Relaxed structures: Pm-3m VRh3(111) on P63/mmc Mg(0001)

1 cell of VRh3(111) on 3 of Mg(0001), with [1-10] along [1-100]; the film is strained by +2.1% and +2.1% in the plane and −0.9% along its normal. The learned potential PET-MAD placed the film on the substrate, for up to three pairs of terminations. DFT then relaxed up to 6 Å on each side of the interface, with the rest of the substrate held and the rest of the film rigid, and the same atoms of each slab alone.

The interface (15 Mg, 18 Rh and 6 V atoms), relaxed in r2SCAN+rVV10:
39
Lattice="0 5.4417 0 -4.7126 -2.7208 0 0 0 38.4" pbc="T T F"
Mg -3.142 -1.814 7.548
Mg -1.571 0.907 7.548
Mg 0 3.628 7.548
Mg -4.711 -0.908 10.165
Mg -3.14 1.813 10.165
Mg -1.57 4.534 10.165
Mg -3.142 -1.814 12.762
Mg -1.571 0.907 12.762
Mg 0 3.628 12.762
Mg -1.586 -0.899 15.322
Mg -3.151 1.817 15.325
Mg -0.011 1.819 15.324
Mg -3.211 -1.833 17.931
Mg -1.523 0.86 17.933
Mg -4.707 0.974 17.93
Rh -2.096 -1.205 20.114
Rh -4.698 -0.296 20.12
Rh -2.616 1.499 20.126
V -4.711 -2.714 20.417
V -3.138 0.002 22.119
Rh -0.933 1.315 22.33
Rh -3.111 2.87 22.331
Rh -0.675 3.987 22.332
Rh -3.968 -1.332 24.477
Rh -1.564 -0.042 24.483
Rh -3.889 1.393 24.481
V -1.575 2.735 24.555
V -4.704 -2.712 26.559
Rh -2.357 -1.359 26.618
Rh -2.356 1.372 26.618
Rh -0.009 2.727 26.616
Rh -0.783 1.361 28.764
Rh -3.152 2.726 28.766
Rh -0.784 4.094 28.764
V -3.152 0.01 28.891
V -1.564 2.73 30.727
Rh -3.913 -1.324 30.887
Rh -1.612 0.006 30.885
Rh -3.916 1.337 30.889

The strained slab of Pm-3m VRh3(111) alone (18 Rh and 6 V atoms), relaxed in r2SCAN+rVV10:
24
Lattice="0 5.4417 0 -4.7126 -2.7208 0 0 0 24" pbc="T T F"
Rh -2.384 -1.329 6.668
Rh -4.684 0.011 6.668
Rh -2.374 1.337 6.666
V -0.001 0.013 6.822
V -3.149 0.003 8.624
Rh -0.791 1.358 8.775
Rh -3.157 2.723 8.774
Rh -0.793 4.089 8.783
Rh -3.929 -1.348 10.922
Rh -1.576 0.012 10.927
Rh -3.933 1.368 10.926
V -1.57 2.735 10.996
V -4.707 -2.71 13.013
Rh -2.361 -1.357 13.071
Rh -2.36 1.374 13.072
Rh -0.013 2.729 13.069
Rh -0.787 1.363 15.218
Rh -3.156 2.728 15.22
Rh -0.788 4.096 15.218
V -3.156 0.012 15.345
V -1.568 2.732 17.18
Rh -3.917 -1.322 17.34
Rh -1.616 0.008 17.339
Rh -3.92 1.339 17.342
